Relaxed structures: Pm-3m YMg(100) on Fm-3m TiN(100)

8 cells of YMg(100) on 13 of TiN(100), with [01-1] along [015]; the film is strained by +0.3% and +0.3% in the plane and −0.3% along its normal. The learned potential PET-MAD placed the film on the substrate, for up to three pairs of terminations. DFT then relaxed up to 6 Å on each side of the interface, with the rest of the substrate held and the rest of the film rigid, and the same atoms of each slab alone.

The interface (32 Mg, 78 N, 78 Ti and 32 Y atoms), relaxed in r2SCAN+rVV10:
220
Lattice="-8.9787 -5.9858 0 5.9858 -8.9787 0 0 0 40.32" pbc="T T F"
N -2.991 -11.972 7.005
N 0.001 -11.972 7.005
N -5.984 -8.979 7.005
N -2.992 -8.979 7.005
N 0.001 -8.979 7.005
N 2.994 -8.979 7.005
N -5.984 -5.986 7.005
N -2.991 -5.986 7.005
N 0.001 -5.986 7.005
N 2.994 -5.986 7.005
N -2.991 -2.993 7.005
N 0.001 -2.993 7.005
N 0.001 0 7.005
Ti -1.496 -13.471 7.187
Ti -4.489 -10.478 7.187
Ti -1.496 -10.478 7.187
Ti 1.497 -10.478 7.187
Ti -7.482 -7.485 7.187
Ti -4.489 -7.485 7.187
Ti -1.496 -7.485 7.187
Ti 1.496 -7.485 7.187
Ti 4.489 -7.485 7.187
Ti -4.489 -4.492 7.187
Ti -1.496 -4.492 7.187
Ti 1.496 -4.492 7.187
Ti -1.496 -1.499 7.187
N -1.497 -13.47 9.168
Ti -2.995 -11.974 9.188
Ti -0.002 -11.974 9.188
N -4.49 -10.477 9.168
N -1.497 -10.477 9.168
N 1.496 -10.477 9.168
Ti -5.988 -8.981 9.188
Ti -2.995 -8.981 9.188
Ti -0.002 -8.981 9.188
Ti 2.991 -8.981 9.188
N -7.482 -7.484 9.168
N -4.49 -7.484 9.168
N -1.497 -7.484 9.168
N 1.496 -7.484 9.168
N 4.489 -7.484 9.168
Ti -5.988 -5.988 9.188
Ti -2.995 -5.988 9.188
Ti -0.002 -5.988 9.188
Ti 2.991 -5.988 9.188
N -4.49 -4.491 9.168
N -1.497 -4.491 9.168
N 1.496 -4.491 9.168
Ti -2.995 -2.995 9.188
Ti -0.002 -2.995 9.188
N -1.497 -1.498 9.168
Ti -0.002 -0.002 9.188
Ti -1.499 -13.468 11.268
N -2.993 -11.973 11.298
N 0 -11.973 11.298
Ti -4.492 -10.475 11.268
Ti -1.499 -10.475 11.268
Ti 1.494 -10.475 11.268
N -5.986 -8.98 11.298
N -2.993 -8.98 11.298
N 0 -8.98 11.298
N 2.992 -8.98 11.298
Ti -7.485 -7.482 11.268
Ti -4.492 -7.482 11.268
Ti -1.499 -7.482 11.268
Ti 1.494 -7.482 11.268
Ti 4.487 -7.482 11.268
N -5.986 -5.987 11.298
N -2.993 -5.987 11.298
N 0 -5.987 11.298
N 2.992 -5.987 11.298
Ti -4.492 -4.49 11.268
Ti -1.499 -4.49 11.268
Ti 1.494 -4.49 11.268
N -2.993 -2.994 11.298
N 0 -2.994 11.298
Ti -1.499 -1.497 11.268
N -0.001 -0.001 11.298
N 1.499 -10.48 13.339
N 1.49 -7.48 13.338
N -1.493 -13.47 13.387
Ti -2.995 -11.972 13.413
Ti -0.001 -11.985 13.409
N -4.497 -10.475 13.386
N -1.5 -10.482 13.361
Ti -5.991 -8.977 13.436
Ti -3.005 -8.982 13.421
Ti -0.013 -8.983 13.384
Ti 3.002 -8.977 13.384
N -7.481 -7.478 13.403
N -4.495 -7.488 13.403
N -1.504 -7.487 13.369
N 4.49 -7.477 13.361
Ti -8.97 -5.984 13.422
Ti -5.985 -5.989 13.436
Ti -2.999 -5.995 13.422
Ti -0.013 -5.973 13.401
Ti 2.99 -5.974 13.408
N -4.485 -4.498 13.384
N -1.498 -4.49 13.37
N 1.488 -4.483 13.383
Ti -2.984 -3.007 13.401
Ti 0.002 -2.985 13.422
N -1.492 -1.494 13.37
Ti 1.518 -10.497 15.411
N 0 -8.993 15.429
N 2.989 -8.966 15.43
Ti 1.472 -7.463 15.409
N -2.98 -14.945 15.53
Ti -1.466 -13.472 15.536
N -2.994 -11.973 15.494
N 0.019 -11.987 15.49
Ti -4.522 -10.474 15.535
Ti -1.501 -10.494 15.458
N -3.01 -9.001 15.529
Ti -1.521 -7.523 15.496
Ti 4.491 -7.465 15.459
N -2.993 -6.01 15.527
N -0.019 -5.992 15.475
N 2.971 -5.973 15.488
Ti -4.471 -4.517 15.528
Ti -1.499 -4.491 15.479
Ti 1.472 -4.464 15.527
N -2.978 -2.99 15.477
N -0.005 -2.971 15.527
Ti -1.476 -1.458 15.498
N -6.005 -8.973 15.571
Ti -7.481 -7.463 15.587
Ti -4.495 -7.503 15.586
N -5.971 -5.994 15.572
Ti 0.065 -9.06 17.373
Ti 2.925 -8.897 17.375
Ti -0.036 -6.034 17.446
Ti -2.961 -2.949 17.448
Ti -2.992 -11.971 17.464
Ti 0.109 -11.898 17.488
Ti 2.879 -6.059 17.482
Ti -2.906 -6.027 17.55
Ti -3.05 -14.86 17.559
N 1.544 -10.437 17.572
Ti -2.943 -9.086 17.557
Ti -6.034 -9.04 17.614
N 1.445 -7.521 17.568
Ti -5.942 -5.931 17.615
Ti -0.091 -2.957 17.55
N -1.475 -13.411 17.74
N -4.514 -10.535 17.739
N -1.439 -10.509 17.684
N -1.449 -7.56 17.692
N 4.429 -7.447 17.685
N -4.404 -4.467 17.726
N -1.498 -4.492 17.713
N 1.407 -4.516 17.725
N -1.548 -1.422 17.694
N -4.471 -7.526 17.753
N -7.506 -7.443 17.753
Y -1.342 -12.702 20.021
Y -4.652 -11.274 20.014
Y 3.833 -9.907 19.953
Y -0.855 -8.072 19.952
Y 0.658 -4.673 20.029
Y -3.662 -4.321 20.03
Y -4.311 -7.676 20.105
Y -7.67 -7.306 20.106
Mg 0.967 -10.768 21.699
Mg 2.01 -7.215 21.699
Mg -3.428 -13.956 21.978
Mg -2.572 -10.017 21.974
Mg -6.272 -9.354 22.146
Mg -1.942 -6.177 22.097
Mg -5.709 -5.637 22.149
Mg -1.065 -2.824 22.099
Y -1.152 -12.318 23.819
Y -4.847 -11.652 23.818
Y 3.308 -9.408 23.785
Y -0.33 -8.576 23.784
Y -4.094 -7.854 23.886
Y -7.888 -7.14 23.886
Y 0.456 -4.969 23.856
Y -3.462 -4.036 23.856
Mg -3.374 -13.856 25.736
Mg 1.116 -10.863 25.736
Mg -2.626 -10.115 25.736
Mg -6.367 -9.367 25.736
Mg 1.864 -7.122 25.736
Mg -1.877 -6.374 25.736
Mg -5.618 -5.626 25.736
Mg -1.129 -2.633 25.736
Y -1.129 -12.36 27.631
Y -4.87 -11.611 27.631
Y 3.36 -9.367 27.631
Y -0.381 -8.618 27.631
Y -4.122 -7.87 27.631
Y -7.863 -7.122 27.631
Y 0.367 -4.877 27.631
Y -3.374 -4.129 27.631
Mg -3.372 -13.857 29.496
Mg 1.117 -10.864 29.496
Mg -2.624 -10.116 29.496
Mg -6.365 -9.368 29.496
Mg 1.865 -7.123 29.496
Mg -1.876 -6.375 29.496
Mg -5.617 -5.626 29.496
Mg -1.128 -2.633 29.496
Y -1.13 -12.36 31.399
Y -4.871 -11.612 31.399
Y 3.359 -9.368 31.399
Y -0.382 -8.619 31.399
Y -4.123 -7.871 31.399
Y -7.864 -7.123 31.399
Y 0.366 -4.878 31.399
Y -3.375 -4.13 31.399
Mg -3.373 -13.858 33.333
Mg 1.117 -10.866 33.333
Mg -2.625 -10.117 33.333
Mg -6.366 -9.369 33.333
Mg 1.865 -7.124 33.333
Mg -1.876 -6.376 33.333
Mg -5.618 -5.628 33.333
Mg -1.128 -2.635 33.333

The strained slab of Pm-3m YMg(100) alone (32 Mg and 32 Y atoms), relaxed in r2SCAN+rVV10:
64
Lattice="-8.9787 -5.9858 0 5.9858 -8.9787 0 0 0 26.88" pbc="T T F"
Y -1.131 -12.368 6.849
Y -4.872 -11.62 6.849
Y 3.358 -9.375 6.849
Y -0.383 -8.627 6.849
Y -4.124 -7.879 6.849
Y -7.865 -7.13 6.849
Y 0.365 -4.886 6.849
Y -3.376 -4.138 6.849
Mg -3.376 -13.865 8.655
Mg 1.114 -10.872 8.655
Mg -2.628 -10.124 8.655
Mg -6.369 -9.376 8.655
Mg 1.862 -7.131 8.655
Mg -1.879 -6.383 8.655
Mg -5.62 -5.634 8.655
Mg -1.131 -2.642 8.655
Y -1.131 -12.369 10.526
Y -4.872 -11.62 10.526
Y 3.359 -9.376 10.526
Y -0.382 -8.628 10.526
Y -4.124 -7.879 10.526
Y -7.865 -7.131 10.526
Y 0.366 -4.886 10.526
Y -3.375 -4.138 10.526
Mg -3.375 -13.866 12.437
Mg 1.114 -10.873 12.437
Mg -2.627 -10.125 12.437
Mg -6.368 -9.377 12.437
Mg 1.862 -7.132 12.437
Mg -1.879 -6.384 12.437
Mg -5.62 -5.635 12.437
Mg -1.131 -2.642 12.437
Y -1.131 -12.369 14.332
Y -4.872 -11.621 14.332
Y 3.359 -9.376 14.332
Y -0.382 -8.628 14.332
Y -4.124 -7.88 14.332
Y -7.865 -7.132 14.332
Y 0.366 -4.887 14.332
Y -3.375 -4.139 14.332
Mg -3.374 -13.867 16.197
Mg 1.116 -10.874 16.197
Mg -2.626 -10.125 16.197
Mg -6.367 -9.377 16.197
Mg 1.864 -7.133 16.197
Mg -1.877 -6.384 16.197
Mg -5.618 -5.636 16.197
Mg -1.129 -2.643 16.197
Y -1.132 -12.37 18.1
Y -4.873 -11.622 18.1
Y 3.357 -9.377 18.1
Y -0.384 -8.629 18.1
Y -4.125 -7.881 18.1
Y -7.866 -7.133 18.1
Y 0.365 -4.888 18.1
Y -3.377 -4.14 18.1
Mg -3.374 -13.868 20.034
Mg 1.115 -10.875 20.034
Mg -2.626 -10.127 20.034
Mg -6.367 -9.379 20.034
Mg 1.863 -7.134 20.034
Mg -1.878 -6.386 20.034
Mg -5.619 -5.638 20.034
Mg -1.13 -2.645 20.034

The interface (32 Mg, 78 N, 78 Ti and 32 Y atoms), relaxed in r2SCAN+rVV10:
220
Lattice="-8.9787 -5.9858 0 5.9858 -8.9787 0 0 0 40.32" pbc="T T F"
N -2.991 -11.972 7.147
N 0.001 -11.972 7.147
N -5.984 -8.979 7.147
N -2.992 -8.979 7.147
N 0.001 -8.979 7.147
N 2.994 -8.979 7.147
N -5.984 -5.986 7.147
N -2.991 -5.986 7.147
N 0.001 -5.986 7.147
N 2.994 -5.986 7.147
N -2.991 -2.993 7.147
N 0.001 -2.993 7.147
N 0.001 0 7.147
Ti -1.496 -13.471 7.329
Ti -4.489 -10.478 7.329
Ti -1.496 -10.478 7.329
Ti 1.497 -10.478 7.329
Ti -7.482 -7.485 7.329
Ti -4.489 -7.485 7.329
Ti -1.496 -7.485 7.329
Ti 1.496 -7.485 7.329
Ti 4.489 -7.485 7.329
Ti -4.489 -4.492 7.329
Ti -1.496 -4.492 7.329
Ti 1.496 -4.492 7.329
Ti -1.496 -1.499 7.329
N -1.497 -13.47 9.31
Ti -2.995 -11.974 9.33
Ti -0.002 -11.974 9.33
N -4.49 -10.477 9.31
N -1.497 -10.477 9.31
N 1.496 -10.477 9.31
Ti -5.988 -8.981 9.33
Ti -2.995 -8.981 9.33
Ti -0.002 -8.981 9.33
Ti 2.991 -8.981 9.33
N -7.482 -7.484 9.31
N -4.49 -7.484 9.31
N -1.497 -7.484 9.31
N 1.496 -7.484 9.31
N 4.489 -7.484 9.31
Ti -5.988 -5.988 9.33
Ti -2.995 -5.988 9.33
Ti -0.002 -5.988 9.33
Ti 2.991 -5.988 9.33
N -4.49 -4.491 9.31
N -1.497 -4.491 9.31
N 1.496 -4.491 9.31
Ti -2.995 -2.995 9.33
Ti -0.002 -2.995 9.33
N -1.497 -1.498 9.31
Ti -0.002 -0.002 9.33
Ti -1.499 -13.468 11.41
N -2.993 -11.973 11.44
N 0 -11.973 11.44
Ti -4.492 -10.475 11.41
Ti -1.499 -10.475 11.41
Ti 1.494 -10.475 11.41
N -5.986 -8.98 11.44
N -2.993 -8.98 11.44
N 0 -8.98 11.44
N 2.992 -8.98 11.44
Ti -7.485 -7.482 11.41
Ti -4.492 -7.482 11.41
Ti -1.499 -7.482 11.41
Ti 1.494 -7.482 11.41
Ti 4.487 -7.482 11.41
N -5.986 -5.987 11.44
N -2.993 -5.987 11.44
N 0 -5.987 11.44
N 2.992 -5.987 11.44
Ti -4.492 -4.49 11.41
Ti -1.499 -4.49 11.41
Ti 1.494 -4.49 11.41
N -2.993 -2.994 11.44
N 0 -2.994 11.44
Ti -1.499 -1.497 11.41
N -0.001 -0.001 11.44
N -1.501 -13.469 13.494
Ti -3.005 -11.972 13.548
Ti -0.001 -11.967 13.536
N -4.494 -10.48 13.521
N -1.501 -10.475 13.502
N 1.491 -10.471 13.509
Ti 5.979 -8.981 13.547
N -7.48 -7.487 13.509
N -4.488 -7.484 13.502
N -1.495 -7.479 13.521
N 1.491 -7.48 13.533
N 4.482 -7.485 13.519
Ti -5.988 -5.991 13.536
Ti -2.984 -5.986 13.548
N -4.488 -4.489 13.494
N -1.492 -4.488 13.519
N 1.498 -4.493 13.533
Ti -2.99 -2.991 13.547
N -1.498 -1.497 13.504
Ti -5.986 -8.991 13.559
Ti -2.995 -8.98 13.554
Ti -0.003 -8.968 13.559
Ti 2.984 -8.975 13.558
Ti 0.002 -5.983 13.572
Ti 2.987 -5.99 13.572
Ti 0.005 -2.997 13.558
Ti -1.504 -13.479 15.583
N -3.002 -11.986 15.643
N -0.012 -11.972 15.617
Ti -1.507 -10.471 15.609
Ti 1.474 -10.469 15.638
Ti -7.464 -7.489 15.638
Ti -4.482 -7.487 15.609
N -5.978 -5.986 15.617
N -2.987 -5.973 15.643
Ti -4.486 -4.48 15.583
N -2.998 -2.986 15.632
Ti -1.498 -1.497 15.62
N 0.001 -0.008 15.632
Ti -4.489 -10.488 15.663
N -5.975 -8.985 15.669
N -2.995 -8.979 15.65
N -0.015 -8.974 15.669
N 2.977 -8.983 15.662
Ti -1.501 -7.471 15.663
Ti 1.478 -7.479 15.689
Ti 4.47 -7.499 15.658
N -0.001 -5.977 15.698
N 2.99 -5.996 15.698
Ti -1.481 -4.473 15.658
Ti 1.511 -4.494 15.689
N 0.012 -2.99 15.662
Ti -2.938 -12.022 17.647
Ti -0.061 -12.025 17.599
Ti -8.956 -5.995 17.627
Ti -5.929 -5.933 17.599
Ti -3.051 -5.936 17.648
Ti -3.02 -2.985 17.627
N -1.484 -13.479 17.726
N -1.512 -10.501 17.735
Ti -5.913 -8.951 17.697
Ti -2.995 -8.979 17.658
Ti -0.076 -9.008 17.697
Ti 2.974 -9.042 17.677
N -4.478 -7.457 17.736
Ti -0.02 -5.955 17.736
Ti 3.009 -6.018 17.736
N -4.506 -4.48 17.727
Ti 0.015 -2.931 17.677
N -1.498 -1.497 17.746
N -4.449 -10.496 17.826
N 1.456 -10.507 17.777
N -7.445 -7.452 17.777
N -1.541 -7.463 17.826
N 1.469 -7.499 17.842
N 4.493 -7.538 17.809
N 1.521 -4.474 17.842
N -1.503 -4.435 17.808
Mg 1.191 -10.852 19.853
Mg 4.558 -7.969 19.948
Mg -7.182 -7.108 19.853
Mg -1.569 -4.005 19.948
Mg -4.008 -10.672 19.977
Mg -1.982 -7.288 19.977
Mg 1.326 -7.667 20.066
Mg 1.663 -4.307 20.066
Y -1.849 -13.184 21.67
Y -4.141 -4.778 21.668
Y -1.024 -9.498 21.949
Y -4.966 -8.463 21.948
Y 2.779 -9.959 22.188
Y 3.344 -6.251 22.243
Y -0.355 -5.724 22.243
Y 0.209 -2.016 22.188
Mg 0.399 -11.671 23.863
Mg -3.32 -10.829 23.88
Mg 4.976 -8.509 23.948
Mg -2.67 -7.132 23.88
Mg -6.389 -6.291 23.864
Mg -1.989 -3.467 23.948
Mg 1.108 -7.904 23.994
Mg 1.881 -4.071 23.994
Y -1.873 -13.096 25.816
Y 2.616 -10.103 25.816
Y -1.125 -9.355 25.816
Y -4.866 -8.606 25.816
Y 3.365 -6.362 25.816
Y -0.376 -5.613 25.816
Y -4.118 -4.865 25.816
Y 0.372 -1.872 25.816
Mg 0.372 -11.599 27.711
Mg -3.369 -10.851 27.711
Mg 4.861 -8.606 27.711
Mg 1.12 -7.858 27.711
Mg -2.621 -7.11 27.711
Mg -6.362 -6.362 27.711
Mg 1.868 -4.117 27.711
Mg -1.873 -3.369 27.711
Y -1.876 -13.093 29.596
Y 2.613 -10.1 29.596
Y -1.128 -9.352 29.596
Y -4.869 -8.604 29.596
Y 3.361 -6.359 29.596
Y -0.38 -5.611 29.596
Y -4.121 -4.863 29.596
Y 0.368 -1.87 29.596
Mg 0.372 -11.597 31.485
Mg -3.369 -10.848 31.485
Mg 4.862 -8.604 31.485
Mg 1.121 -7.855 31.485
Mg -2.621 -7.107 31.485
Mg -6.362 -6.359 31.485
Mg 1.869 -4.114 31.485
Mg -1.872 -3.366 31.485
Y -1.874 -13.095 33.302
Y 2.616 -10.102 33.302
Y -1.125 -9.353 33.302
Y -4.867 -8.605 33.302
Y 3.364 -6.361 33.302
Y -0.377 -5.612 33.302
Y -4.118 -4.864 33.302
Y 0.371 -1.871 33.302

The strained slab of Pm-3m YMg(100) alone (32 Mg and 32 Y atoms), relaxed in r2SCAN+rVV10:
64
Lattice="-8.9787 -5.9858 0 5.9858 -8.9787 0 0 0 26.88" pbc="T T F"
Mg 0.372 -11.6 6.803
Mg -3.378 -10.853 6.807
Mg 4.853 -8.606 6.802
Mg 1.124 -7.862 6.802
Mg -2.625 -7.114 6.8
Mg -6.36 -6.367 6.801
Mg 1.877 -4.119 6.805
Mg -1.878 -3.369 6.8
Y -1.874 -13.102 8.773
Y 2.616 -10.106 8.778
Y -1.125 -9.354 8.775
Y -4.866 -8.606 8.78
Y 3.362 -6.365 8.779
Y -0.379 -5.616 8.771
Y -4.118 -4.867 8.775
Y 0.369 -1.872 8.774
Mg 0.368 -11.601 10.677
Mg -3.369 -10.855 10.676
Mg 4.86 -8.607 10.679
Mg 1.117 -7.859 10.678
Mg -2.62 -7.11 10.678
Mg -6.364 -6.363 10.678
Mg 1.864 -4.118 10.677
Mg -1.873 -3.372 10.678
Y -1.875 -13.097 12.549
Y 2.614 -10.104 12.549
Y -1.127 -9.356 12.549
Y -4.868 -8.607 12.549
Y 3.363 -6.363 12.549
Y -0.379 -5.615 12.549
Y -4.12 -4.866 12.549
Y 0.37 -1.873 12.549
Mg 0.37 -11.6 14.444
Mg -3.372 -10.852 14.444
Mg 4.859 -8.607 14.444
Mg 1.118 -7.859 14.444
Mg -2.623 -7.111 14.444
Mg -6.364 -6.363 14.444
Mg 1.866 -4.118 14.444
Mg -1.875 -3.37 14.444
Y -1.878 -13.094 16.329
Y 2.611 -10.102 16.329
Y -1.13 -9.353 16.329
Y -4.871 -8.605 16.329
Y 3.359 -6.36 16.329
Y -0.382 -5.612 16.329
Y -4.123 -4.864 16.329
Y 0.366 -1.871 16.329
Mg 0.37 -11.598 18.218
Mg -3.371 -10.849 18.218
Mg 4.859 -8.605 18.218
Mg 1.118 -7.857 18.218
Mg -2.623 -7.108 18.218
Mg -6.364 -6.36 18.218
Mg 1.867 -4.115 18.218
Mg -1.874 -3.367 18.218
Y -1.876 -13.096 20.035
Y 2.614 -10.103 20.035
Y -1.128 -9.355 20.035
Y -4.869 -8.606 20.035
Y 3.362 -6.362 20.035
Y -0.379 -5.613 20.035
Y -4.12 -4.865 20.035
Y 0.369 -1.872 20.035
